Relaxed crystal structures

MgSb2SiTe6 (R-3m), relaxed in r2SCAN+rVV10:
{"group": "R-3m", "cell": {"a": 4.102, "c": 61.424}, "sites": [["Mg", "3a", 0, 0, 0], ["Sb", "6c", 0, 0, 0.2711], ["Si", "3b", 0, 0, 0.5], ["Te", "6c", 0, 0, 0.0908], ["Te", "6c", 0, 0, 0.1912], ["Te", "6c", 0, 0, 0.361]]}

MgSb2SiTe6 (P-3), relaxed in r2SCAN+rVV10:
{"group": "P-3", "cell": {"a": 7.374, "c": 40.636}, "sites": [["Te", "2c", 0, 0, 0.034], ["Te", "2d", "1/3", "2/3", 0.0339], ["Te", "2d", "1/3", "2/3", 0.966], ["Mg", "6g", 0.3333, -0.0001, 0.0683], ["Te", "6g", 0.6666, -0.0001, 0.1102], ["Sb", "2c", 0, 0, 0.1601], ["Sb", "2d", "1/3", "2/3", 0.1601], ["Sb", "2d", "1/3", "2/3", 0.8399], ["Te", "6g", 0.3334, 0.0001, 0.2014], ["Te", "6g", 0.662, -0.0049, 0.2793], ["Si", "2d", "1/3", "2/3", 0.298], ["Si", "2d", "1/3", "2/3", 0.3546], ["Sb", "2c", 0, 0, 0.3264], ["Sb", "2d", "1/3", "2/3", 0.6736], ["Te", "6g", 0.3336, -0.0048, 0.3734], ["Te", "6g", 0.6718, 0.0005, 0.453], ["Si", "2c", 0, 0, 0.4717], ["Sb", "2d", "1/3", "2/3", 0.5]]}

MgSb2SiTe6 (Pnma), relaxed in r2SCAN+rVV10:
{"group": "Pbnm", "cell": {"a": 7.013, "b": 15.225, "c": 12.749}, "sites": [["Sb", "8d", 0.9718, 0.6167, 0.4318], ["Mg", "4c", 0.8766, 0.8648, 0.25], ["Si", "4c", 0.3394, 0.7194, 0.25], ["Te", "4c", 0.6921, 0.7012, 0.25], ["Te", "4c", 0.2194, 0.56, 0.25], ["Te", "8d", 0.1897, 0.8018, 0.0992], ["Te", "8d", 0.7621, 0.9585, 0.0647]]}

MgSb2SiTe6 (P-3), relaxed in r2SCAN+rVV10:
{"group": "P-3", "cell": {"a": 7.168, "c": 42.222}, "sites": [["Si", "2c", 0, 0, 0.0274], ["Mg", "2d", "1/3", "2/3", 0], ["Te", "6g", 0.3379, -0.0001, 0.0436], ["Te", "2c", 0, 0, 0.1193], ["Te", "2d", "1/3", "2/3", 0.118], ["Te", "2d", "1/3", "2/3", 0.8821], ["Sb", "6g", 0.3358, 0.0003, 0.1602], ["Te", "6g", 0.6776, -0.0002, 0.2078], ["Mg", "2c", 0, 0, 0.254], ["Sb", "2d", "1/3", "2/3", 0.2572], ["Sb", "2d", "1/3", "2/3", 0.743], ["Te", "6g", 0.3286, 0.0002, 0.2951], ["Te", "6g", 0.6698, 0.0056, 0.3722], ["Si", "2d", "1/3", "2/3", 0.3888], ["Si", "2d", "1/3", "2/3", 0.4435], ["Sb", "2c", 0, 0, 0.4173], ["Mg", "2d", "1/3", "2/3", 0.5833], ["Te", "6g", 0.3404, 0.0056, 0.4611]]}

MgSb2SiTe6 (P-3), relaxed in r2SCAN+rVV10:
{"group": "P-3", "cell": {"a": 7.2, "c": 41.075}, "sites": [["Si", "2c", 0, 0, 0.028], ["Mg", "2d", "1/3", "2/3", -0.0001], ["Te", "6g", 0.3369, -0.0006, 0.0444], ["Te", "2c", 0, 0, 0.1203], ["Te", "2d", "1/3", "2/3", 0.1197], ["Te", "2d", "1/3", "2/3", 0.8804], ["Sb", "6g", 0.3346, 0.0006, 0.1624], ["Te", "6g", 0.667, 0, 0.2127], ["Sb", "2c", 0, 0, 0.2628], ["Sb", "2d", "1/3", "2/3", 0.2628], ["Sb", "2d", "1/3", "2/3", 0.7372], ["Te", "6g", 0.3333, -0.0005, 0.3054], ["Te", "6g", 0.6715, 0.0047, 0.3776], ["Si", "2d", "1/3", "2/3", 0.3937], ["Si", "2d", "1/3", "2/3", 0.4501], ["Mg", "2c", 0, 0, 0.4211], ["Mg", "2d", "1/3", "2/3", 0.5788], ["Te", "6g", 0.3319, 0.0044, 0.4653]]}

MgSb2SiTe6 (P-1), relaxed in r2SCAN+rVV10:
{"group": "P-1", "cell": {"a": 7.168, "b": 7.215, "c": 42.085, "alpha": 90.03, "beta": 89.83, "gamma": 119.75}, "sites": [["Si", "2i", -0.0003, -0.0001, 0.0274], ["Sb", "2i", 0.3322, 0.6643, 0], ["Te", "2i", 0.3318, -0.0006, 0.047], ["Te", "2i", 0.001, 0.3321, 0.0465], ["Te", "2i", 0.6684, 0.6678, 0.0465], ["Te", "2i", -0.0056, -0.0003, 0.1261], ["Te", "2i", 0.3292, 0.6683, 0.1243], ["Te", "2i", 0.6604, 0.3305, 0.1241], ["Mg", "2i", 0.3387, -0.0002, 0.1646], ["Sb", "2i", -0.0042, 0.3384, 0.1636], ["Sb", "2i", 0.6572, 0.6597, 0.1635], ["Te", "2i", 0.6649, -0.0008, 0.2103], ["Te", "2i", 0.0094, 0.69, 0.2102], ["Te", "2i", 0.3183, 0.3081, 0.2102], ["Mg", "2i", -0.0101, -0.0005, 0.2565], ["Sb", "2i", 0.3323, 0.66, 0.2578], ["Sb", "2i", 0.672, 0.3391, 0.2575], ["Te", "2i", 0.3351, 0, 0.2946], ["Te", "2i", -0.0016, 0.3317, 0.297], ["Te", "2i", 0.6666, 0.6663, 0.2969], ["Te", "2i", 0.6704, 0.004, 0.372], ["Te", "2i", 0.9972, 0.6678, 0.372], ["Te", "2i", 0.3354, 0.3305, 0.3722], ["Si", "2i", 0.3345, 0.6669, 0.3886], ["Si", "2i", 0.3332, 0.6667, 0.4435], ["Sb", "2i", 0.0007, 0.0005, 0.4175], ["Mg", "2i", 0.6674, 0.3341, 0.4164], ["Te", "2i", 0.3413, 0.0046, 0.4611], ["Te", "2i", 0.9949, 0.3368, 0.4611], ["Te", "2i", 0.6646, 0.6588, 0.4611]]}

MgSb2SiTe6 (P-3), relaxed in r2SCAN+rVV10:
{"group": "P-3", "cell": {"a": 7.164, "c": 28.207}, "sites": [["Mg", "2d", "1/3", "2/3", 0], ["Te", "6g", 0.3316, -0.0003, 0.0597], ["Sb", "6g", 0.6631, 0.0003, 0.1303], ["Te", "2c", 0, 0, 0.1928], ["Te", "2d", "1/3", "2/3", 0.1923], ["Te", "2d", "1/3", "2/3", 0.807], ["Te", "6g", 0.6663, 0.0066, 0.3084], ["Si", "2d", "1/3", "2/3", 0.3341], ["Si", "2d", "1/3", "2/3", 0.4158], ["Sb", "2c", 0, 0, 0.3756], ["Mg", "2d", "1/3", "2/3", 0.6243], ["Te", "6g", 0.3385, 0.0054, 0.4418]]}

MgSb2SiTe6 (Pm), no spin, relaxed in r2SCAN+rVV10:
{"group": "Pm", "cell": {"a": 7.631, "b": 4.114, "c": 20.591, "beta": 95.98}, "sites": [["Mg", "1a", 0, 0, 0], ["Mg", "1b", 0.4998, 0.5, 0.0013], ["Te", "1a", 0.3576, 0, 0.0815], ["Te", "1b", 0.8563, 0.5, 0.0803], ["Te", "1a", 0.6432, 0, 0.9199], ["Te", "1b", 0.1442, 0.5, 0.9199], ["Sb", "1a", 0.6985, 0, 0.1794], ["Sb", "1b", 0.1988, 0.5, 0.1832], ["Sb", "1a", 0.3011, 0, 0.8194], ["Sb", "1b", 0.7976, 0.5, 0.8206], ["Te", "1a", 0.0574, 0, 0.2652], ["Te", "1b", 0.5557, 0.5, 0.2612], ["Te", "1a", 0.9443, 0, 0.7395], ["Te", "1b", 0.4435, 0.5, 0.7369], ["Te", "1b", 0.3478, 0.5, 0.4227], ["Te", "1b", 0.8517, 0.5, 0.4264], ["Si", "1a", 0.3718, 0, 0.4992], ["Si", "1a", 0.8736, 0, 0.5027], ["Te", "1a", 0.1492, 0, 0.5815], ["Te", "1a", 0.6414, 0, 0.5812]]}

MgSb2SiTe6 (P3), no spin, relaxed in r2SCAN+rVV10:
{"group": "P3", "cell": {"a": 7.144, "c": 14.387}, "sites": [["Si", "1a", 0, 0, 0.082], ["Si", "1a", 0, 0, 0.9204], ["Mg", "1b", "1/3", "2/3", 0.9906], ["Sb", "1c", "2/3", "1/3", 0.9791], ["Te", "3d", 0.3276, -0.008, 0.8598], ["Te", "3d", 0.6557, -0.0083, 0.1254], ["Mg", "1b", "1/3", "2/3", 0.2549], ["Te", "3d", 0.3329, 0.0012, 0.3687], ["Sb", "3d", 0.6608, -0.0052, 0.5007], ["Te", "1a", 0, 0, 0.6254], ["Te", "1b", "1/3", "2/3", 0.6251], ["Te", "1c", "2/3", "1/3", 0.6259]]}

MgSbTe3 (P-3m1), no spin, relaxed in r2SCAN+rVV10:
{"group": "P-3m1", "cell": {"a": 4.352, "c": 19.072}, "sites": [["Te", "2c", 0, 0, 0.0726], ["Mg", "2d", "1/3", "2/3", 0.1436], ["Te", "2d", "1/3", "2/3", 0.7678], ["Sb", "2c", 0, 0, 0.3365], ["Te", "2d", "1/3", "2/3", 0.4221]]}

MgSb2SiTe6 (P-1), relaxed in r2SCAN+rVV10:
{"group": "P-1", "cell": {"a": 7.171, "b": 7.174, "c": 28.119, "alpha": 92.42, "beta": 85.4, "gamma": 119.99}, "sites": [["Mg", "2i", 0.3333, 0.6664, 0], ["Te", "2i", 0.3154, 0.0007, 0.0601], ["Te", "2i", 0.9813, 0.3332, 0.06], ["Te", "2i", 0.6497, 0.6693, 0.06], ["Sb", "2i", 0.6223, 0.0018, 0.131], ["Sb", "2i", 0.9598, 0.6638, 0.131], ["Sb", "2i", 0.2981, 0.34, 0.1308], ["Te", "2i", 0.9422, 0.003, 0.1943], ["Te", "2i", 0.2733, 0.6682, 0.1935], ["Te", "2i", 0.6068, 0.3365, 0.1935], ["Te", "2i", 0.2267, 0.0052, 0.3072], ["Te", "2i", 0.8996, 0.3309, 0.3075], ["Te", "2i", 0.553, 0.6586, 0.3075], ["Si", "2i", 0.8856, 0.6652, 0.3326], ["Si", "2i", 0.8598, 0.6662, 0.4149], ["Sb", "2i", 0.5383, -0.001, 0.3755], ["Mg", "2i", 0.2056, 0.3326, 0.3751], ["Te", "2i", 0.8571, 0.0047, 0.4415], ["Te", "2i", 0.184, 0.6607, 0.4416], ["Te", "2i", 0.5133, 0.3342, 0.4416]]}

MgSbTe3 (C2/m), no spin, relaxed in r2SCAN+rVV10:
{"group": "C2/m", "cell": {"a": 7.65, "b": 4.244, "c": 18.528, "beta": 92.75}, "sites": [["Te", "2a", 0, 0, 0], ["Mg", "4i", 0.6879, 0, 0.091], ["Te", "4i", 0.3485, 0, 0.1772], ["Sb", "4i", 0.0985, 0, 0.2911], ["Te", "4i", 0.7577, 0, 0.384], ["Te", "2d", 0, 0.5, 0.5]]}

MgSb2SiTe6 (P3), relaxed in r2SCAN+rVV10:
{"group": "P3", "cell": {"a": 7.313, "c": 54.994}, "sites": [["Te", "1a", 0, 0, 0], ["Te", "1b", "1/3", "2/3", 0], ["Te", "1c", "2/3", "1/3", 0], ["Sb", "3d", 0.3339, 0, 0.0308], ["Te", "3d", 0.6661, 0, 0.0681], ["Mg", "1a", 0, 0, 0.0987], ["Mg", "1b", "1/3", "2/3", 0.0989], ["Mg", "1c", "2/3", "1/3", 0.0989], ["Te", "3d", 0.3324, 0, 0.1247], ["Te", "3d", 0.3313, 0, 0.1749], ["Mg", "3d", 0.6627, 0, 0.2002], ["Te", "1a", 0, 0, 0.2327], ["Te", "1b", "1/3", "2/3", 0.2316], ["Te", "1c", "2/3", "1/3", 0.2316], ["Sb", "3d", 0.3273, 0, 0.2687], ["Te", "3d", 0.6702, 0, 0.3002], ["Mg", "1a", 0, 0, 0.3379], ["Te", "3d", 0.3411, 0, 0.3596], ["Sb", "3d", 0.6714, 0, 0.3948], ["Te", "1a", 0, 0, 0.4263], ["Te", "1b", "1/3", "2/3", 0.4264], ["Te", "1c", "2/3", "1/3", 0.4264], ["Te", "3d", 0.6705, -0.0018, 0.4859], ["Si", "1a", 0, 0, 0.5003], ["Si", "1a", 0, 0, 0.5422], ["Sb", "1b", "1/3", "2/3", 0.5211], ["Sb", "1c", "2/3", "1/3", 0.5211], ["Te", "3d", 0.332, 0.0016, 0.5562], ["Te", "3d", 0.6627, 0.0027, 0.615], ["Si", "1b", "1/3", "2/3", 0.6276], ["Si", "1b", "1/3", "2/3", 0.6696], ["Sb", "1a", 0, 0, 0.6484], ["Mg", "1c", "2/3", "1/3", 0.6487], ["Te", "3d", 0.339, 0.002, 0.6822], ["Te", "3d", 0.6652, 0.0036, 0.7405], ["Si", "1c", "2/3", "1/3", 0.7552], ["Si", "1c", "2/3", "1/3", 0.7971], ["Sb", "1a", 0, 0, 0.7752], ["Sb", "1b", "1/3", "2/3", 0.7752], ["Te", "3d", 0.3356, 0.0037, 0.8108], ["Te", "3d", 0.6697, -0.0004, 0.8696], ["Si", "1a", 0, 0, 0.8838], ["Si", "1a", 0, 0, 0.9256], ["Sb", "1b", "1/3", "2/3", 0.9044], ["Sb", "1c", "2/3", "1/3", 0.9045], ["Te", "3d", 0.3293, 0.0005, 0.9398]]}

MgSb2SiTe6 (R-3), relaxed in r2SCAN+rVV10:
{"group": "R-3", "cell": {"a": 7.158, "c": 84.374}, "sites": [["Mg", "6c", 0, 0, 0.1252], ["Mg", "6c", 0, 0, 0.3333], ["Sb", "6c", 0, 0, 0.0445], ["Sb", "6c", 0, 0, 0.2897], ["Sb", "6c", 0, 0, 0.3769], ["Sb", "6c", 0, 0, 0.4586], ["Si", "6c", 0, 0, 0.195], ["Si", "6c", 0, 0, 0.2223], ["Te", "18f", 0.0006, 0.3281, 0.02], ["Te", "18f", 0.0007, 0.3362, 0.9352], ["Te", "18f", -0.0005, 0.674, 0.8974], ["Te", "18f", 0.0005, 0.3282, 0.8528]]}

MgSb2SiTe6 (P-1), no spin, relaxed in r2SCAN+rVV10:
{"group": "P-1", "cell": {"a": 8.656, "b": 8.63, "c": 10.536, "alpha": 100.51, "beta": 89.91, "gamma": 59.86}, "sites": [["Si", "2i", 0.3114, 0.3665, 0.0692], ["Te", "2i", 0.1385, 0.2396, 0.1559], ["Te", "2i", 0.1413, 0.712, 0.1508], ["Te", "2i", 0.6441, 0.735, 0.1757], ["Te", "2i", 0.6161, 0.2455, 0.1542], ["Mg", "2i", 0.958, 0.6058, 0.322], ["Sb", "2i", 0.4347, 0.6159, 0.3177], ["Sb", "2i", 0.4232, 0.1407, 0.3533], ["Te", "2i", 0.7633, 0.9842, 0.4928], ["Te", "2i", 0.7685, 0.486, 0.489]]}
